Relaxed point defects in AlScBeO4 (Pnma)

Each is one defect in a periodic cell, named by the atoms that it adds and removes. Nearby atoms may have rearranged, and its site needn't be the most stable one. Unless it was free, the lattice is the bulk crystal's, which may come from another functional.

One O vacancy (Al16Be16O63Sc16), relaxed in r2SCAN:
111
Lattice="0 -5.737 -9.1095 0 0 -18.2189 10.0546 5.737 0" pbc="T T T"
Be 0.837 -4.318 -25.41
O 5.655 -1.433 -23.984
O 3.508 -2.725 -23.908
O 8.532 -0.143 -23.914
O 0.793 -4.306 -23.827
Be 4.191 -1.433 -23.132
Al -0.001 -5.736 -22.772
Sc 7.29 -1.435 -22.715
O 9.427 1.434 -21.705
O 1.52 -3.012 -21.633
O 6.548 0.142 -21.639
O 4.231 -1.434 -21.55
Be 0.838 -4.304 -20.854
Sc 2.264 -1.436 -20.555
Al 5.027 0 -20.496
Sc 7.791 1.434 -20.437
O 3.508 -2.728 -19.356
O 5.654 -1.434 -19.428
O 3.504 -0.145 -19.354
O 8.538 -0.145 -19.36
O 5.825 1.434 -19.443
O 8.533 3.01 -19.36
O 0.8 -4.306 -19.271
O 0.63 -1.443 -19.287
Be 4.187 -1.434 -18.58
Sc 2.763 1.426 -18.272
Al 0.002 -2.872 -18.219
Sc 7.291 -1.436 -18.162
Al 0.022 -0.004 -18.2
Be 5.864 1.435 -17.86
O 9.431 1.432 -17.151
O 9.263 4.295 -17.161
O 1.523 -3.003 -17.073
O 6.549 0.141 -17.084
O 6.55 2.728 -17.084
O 4.217 -1.427 -16.998
O 4.404 1.436 -17.009
Be 0.839 -4.3 -16.298
Sc 2.24 -1.399 -16.017
Al 5.017 -2.866 -15.943
Al 5.024 0.002 -15.944
Sc 7.793 1.435 -15.885
Al 5.029 2.869 -15.942
Be 9.22 4.304 -15.58
O 5.647 -1.433 -14.877
O 5.826 1.434 -14.888
O 3.495 -2.72 -14.808
O 3.498 -0.141 -14.805
O 8.534 -0.142 -14.807
O 8.538 3.011 -14.804
O 0.797 -4.303 -14.716
O 0.631 -1.429 -14.734
Be 4.18 -1.435 -14.028
Al 0.002 -2.87 -13.662
Sc 2.762 1.434 -13.727
Sc 7.285 -1.434 -13.609
Be 5.865 1.435 -13.305
O 9.43 1.433 -12.593
O 9.26 4.301 -12.609
O 1.521 -3.012 -12.52
O 1.521 0.142 -12.521
O 6.549 0.142 -12.529
O 4.401 1.435 -12.456
O 6.551 2.726 -12.527
O 4.227 -1.433 -12.444
Be 0.842 -4.308 -11.745
Al 5.025 -2.868 -11.386
Sc 2.265 -1.435 -11.442
Al 5.026 0.001 -11.389
Al 5.029 2.868 -11.387
Sc 7.794 1.43 -11.326
Be 9.222 4.299 -11.025
O 5.655 -1.433 -10.321
O 5.827 1.434 -10.333
O 0.81 -4.308 -10.155
O 3.505 -2.72 -10.244
O 0.632 -1.44 -10.17
O 3.508 -0.138 -10.245
O 8.544 -0.14 -10.243
O 8.54 3.005 -10.248
Be 4.19 -1.433 -9.469
Sc 2.766 1.436 -9.165
Al 0.005 -2.875 -9.105
Sc 7.291 -1.431 -9.055
Al 0.003 -0.003 -9.107
Be 5.863 1.436 -8.75
O 9.263 4.296 -8.053
O 1.526 -3.041 -7.958
O 1.524 0.142 -7.963
O 6.548 0.144 -7.974
O 9.435 1.426 -8.034
O 6.544 2.729 -7.974
O 4.228 -1.434 -7.886
O 4.399 1.435 -7.899
Sc 2.263 -1.44 -6.888
Al 5.026 0.001 -6.832
Sc 7.788 1.434 -6.771
Be 9.219 4.301 -6.471
O 5.82 1.436 -5.778
O 3.504 -0.143 -5.69
O 8.532 3.011 -5.696
O 0.627 -1.437 -5.62
Al 0 -0.001 -4.553
Sc 2.765 1.44 -4.617
Al 10.051 2.87 -4.551
Be 5.862 1.435 -4.195
O 9.254 4.303 -3.499
O 1.522 0.14 -3.413
O 6.547 2.727 -3.419
O 4.399 1.435 -3.344
Be 9.219 4.305 -1.915
